Relaxed crystal structures

Dy6BiO12 (R-3), relaxed in r2SCAN:
{"group": "R-3", "cell": {"a": 9.906, "c": 9.323}, "sites": [["Dy", "18f", 0.0483, 0.258, 0.6483], ["Bi", "3a", 0, 0, 0], ["O", "18f", 0.0389, 0.2234, 0.3983], ["O", "18f", 0.0419, 0.2025, 0.8888]]}

DyBi2O4I (P4/mmm), relaxed in r2SCAN:
{"group": "P4/mmm", "cell": {"a": 3.911, "c": 9.679}, "sites": [["Dy", "1a", 0, 0, 0], ["Bi", "2h", 0.5, 0.5, 0.2544], ["O", "4i", 0, 0.5, 0.1415], ["I", "1b", 0, 0, 0.5]]}

K4Dy3BiS8 (R-3m), relaxed in r2SCAN:
{"group": "R-3m", "cell": {"a": 8.125, "c": 21.945}, "sites": [["Bi", "3a", 0, 0, 0], ["Dy", "9e", 0.5, 0, 0], ["K", "3b", 0, 0, 0.5], ["K", "9d", 0.5, 0, 0.5], ["S", "6c", 0, 0, 0.266], ["S", "18h", 0.4964, 0.5036, 0.2649]]}

K4Dy3BiSe8 (R-3m), relaxed in r2SCAN:
{"group": "R-3m", "cell": {"a": 8.438, "c": 22.839}, "sites": [["Bi", "3a", 0, 0, 0], ["Dy", "9e", 0.5, 0, 0], ["K", "3b", 0, 0, 0.5], ["K", "9d", 0.5, 0, 0.5], ["Se", "6c", 0, 0, 0.2649], ["Se", "18h", 0.4967, 0.5033, 0.2639]]}

Cs4Dy3BiS8 (R-3m), relaxed in r2SCAN:
{"group": "R-3m", "cell": {"a": 8.219, "c": 24.173}, "sites": [["Bi", "3a", 0, 0, 0], ["Dy", "9e", 0.5, 0, 0], ["Cs", "3b", 0, 0, 0.5], ["Cs", "9d", 0.5, 0, 0.5], ["S", "6c", 0, 0, 0.273], ["S", "18h", 0.4962, 0.5038, 0.2721]]}

Cs4Dy3BiSe2S6 (R-3m), relaxed in r2SCAN:
{"group": "R-3m", "cell": {"a": 8.302, "c": 24.425}, "sites": [["Bi", "3a", 0, 0, 0], ["Dy", "9e", 0.5, 0, 0], ["Cs", "3b", 0, 0, 0.5], ["Cs", "9d", 0.5, 0, 0.5], ["Se", "6c", 0, 0, 0.2691], ["S", "18h", 0.4957, 0.5043, 0.2733]]}

Cs4PrDy2BiS8 (C2/m), relaxed in r2SCAN:
{"group": "C2/m", "cell": {"a": 14.423, "b": 8.301, "c": 9.404, "beta": 120.85}, "sites": [["Bi", "2a", 0, 0, 0], ["Pr", "2b", 0, 0.5, 0], ["Dy", "4e", 0.25, 0.25, 0], ["Cs", "2c", 0, 0, 0.5], ["Cs", "2d", 0, 0.5, 0.5], ["Cs", "4f", 0.25, 0.25, 0.5], ["S", "4i", 0.2312, 0, 0.1827], ["S", "4i", 0.7325, 0, 0.1833], ["S", "8j", 0.9743, 0.2484, 0.1866]]}

Cs4PrDy2BiSeS7 (Cm), relaxed in r2SCAN:
{"group": "Cm", "cell": {"a": 14.489, "b": 8.343, "c": 9.448, "beta": 120.85}, "sites": [["Bi", "2a", 0, 0, 0], ["Pr", "2a", 0.5, 0, -0.0024], ["Dy", "4b", 0.2501, 0.2543, -0.0041], ["Cs", "2a", -0.0001, 0, 0.4974], ["Cs", "2a", 0.504, 0, 0.5018], ["Cs", "4b", 0.2506, 0.2553, 0.5042], ["Se", "2a", 0.2337, 0, 0.1936], ["S", "2a", 0.7678, 0, 0.8161], ["S", "2a", 0.7321, 0, 0.1801], ["S", "2a", 0.2677, 0, 0.8171], ["S", "4b", 0.9738, 0.2476, 0.1828], ["S", "4b", 0.0266, 0.249, 0.8125]]}

Cs4PrDy2BiSeS7 (R3m), relaxed in r2SCAN:
{"group": "R3m", "cell": {"a": 4.167, "c": 97.612}, "sites": [["Bi", "3a", 0, 0, 0], ["Se", "3a", 0, 0, 0.6841], ["Cs", "3a", 0, 0, 0.3777], ["S", "3a", 0, 0, 0.0704], ["Dy", "3a", 0, 0, 0.7518], ["S", "3a", 0, 0, 0.433], ["Cs", "3a", 0, 0, 0.1259], ["S", "3a", 0, 0, 0.8186], ["Pr", "3a", 0, 0, 0.5014], ["S", "3a", 0, 0, 0.1841], ["Cs", "3a", 0, 0, 0.8769], ["S", "3a", 0, 0, 0.5697], ["Dy", "3a", 0, 0, 0.251], ["S", "3a", 0, 0, 0.9323], ["Cs", "3a", 0, 0, 0.6252], ["S", "3a", 0, 0, 0.3174]]}

Cs4PrDy2BiSeS7 (P3m1), relaxed in r2SCAN:
{"group": "P3m1", "cell": {"a": 4.165, "c": 32.491}, "sites": [["Bi", "1a", 0, 0, 0], ["Se", "1c", "2/3", "1/3", 0.0523], ["Cs", "1b", "1/3", "2/3", 0.1331], ["S", "1c", "2/3", "1/3", 0.2113], ["Dy", "1a", 0, 0, 0.2554], ["S", "1b", "1/3", "2/3", 0.2992], ["Cs", "1c", "2/3", "1/3", 0.3779], ["S", "1b", "1/3", "2/3", 0.4557], ["Pr", "1a", 0, 0, 0.5042], ["S", "1c", "2/3", "1/3", 0.5525], ["Cs", "1b", "1/3", "2/3", 0.6308], ["S", "1c", "2/3", "1/3", 0.7089], ["Dy", "1a", 0, 0, 0.753], ["S", "1b", "1/3", "2/3", 0.7968], ["Cs", "1c", "2/3", "1/3", 0.8754], ["S", "1b", "1/3", "2/3", 0.9522]]}
